Relaxed crystal structures

Cs2Se (Fdd2), relaxed in rev-vdW-DF2:
{"group": "Fdd2", "cell": {"a": 10.77, "b": 19.042, "c": 5.438}, "sites": [["Cs", "16b", 0.0704, 0.1848, 0], ["Se", "8a", 0, 0, 0.2361]]}

Cs2Se (Pnma), relaxed in rev-vdW-DF2:
{"group": "Pnma", "cell": {"a": 8.735, "b": 5.51, "c": 10.765}, "sites": [["Cs", "4c", 0.3503, 0.25, 0.4268], ["Cs", "4c", -0.0279, 0.25, 0.6773], ["Se", "4c", 0.257, 0.25, 0.1112]]}

Cs2Se (P63/mmc), relaxed in rev-vdW-DF2:
{"group": "P6_3/mmc", "cell": {"a": 5.982, "c": 7.802}, "sites": [["Cs", "2a", 0, 0, 0], ["Cs", "2d", "1/3", "2/3", 0.75], ["Se", "2c", "1/3", "2/3", 0.25]]}

Cs2Se (Fm-3m), relaxed in rev-vdW-DF2:
{"group": "Fm-3m", "cell": {"a": 8.363}, "sites": [["Cs", "8c", 0.25, 0.25, 0.25], ["Se", "4a", 0, 0, 0]]}

Cs2Se (P-3m1), relaxed in rev-vdW-DF2:
{"group": "P-3m1", "cell": {"a": 5.478, "c": 5.462}, "sites": [["Cs", "2d", "1/3", "2/3", 0.2789], ["Se", "1a", 0, 0, 0]]}

Cs2Se (P42/mnm), relaxed in rev-vdW-DF2:
{"group": "P4_2/mnm", "cell": {"a": 7.857, "c": 5.758}, "sites": [["Cs", "4f", 0.315, 0.315, 0], ["Se", "2a", 0, 0, 0]]}

Cs2Se (I4/mmm), relaxed in rev-vdW-DF2:
{"group": "I4/mmm", "cell": {"a": 5.78, "c": 17.67}, "sites": [["Cs", "4c", 0, 0.5, 0], ["Cs", "4d", 0, 0.5, 0.25], ["Se", "4e", 0, 0, 0.1286]]}

Cs2Se (Cmce), relaxed in rev-vdW-DF2:
{"group": "Cmce", "cell": {"a": 17.593, "b": 8.064, "c": 8.063}, "sites": [["Cs", "8f", 0, 0.3074, 0.1928], ["Cs", "8e", 0.25, 0.2487, 0.25], ["Se", "8d", 0.1265, 0, 0]]}

Cs2Se (P4/mmm), relaxed in rev-vdW-DF2:
{"group": "P4/mmm", "cell": {"a": 5.822, "c": 13.035}, "sites": [["Cs", "2f", 0, 0.5, 0], ["Cs", "4i", 0, 0.5, 0.3376], ["Se", "2g", 0, 0, 0.174], ["Se", "1d", 0.5, 0.5, 0.5]]}

Cs2Se (P4/mmm), relaxed in rev-vdW-DF2:
{"group": "P4/mmm", "cell": {"a": 5.777, "c": 17.687}, "sites": [["Cs", "4i", 0, 0.5, 0.1294], ["Cs", "4i", 0, 0.5, 0.3794], ["Se", "1a", 0, 0, 0], ["Se", "2g", 0, 0, 0.258], ["Se", "1d", 0.5, 0.5, 0.5]]}
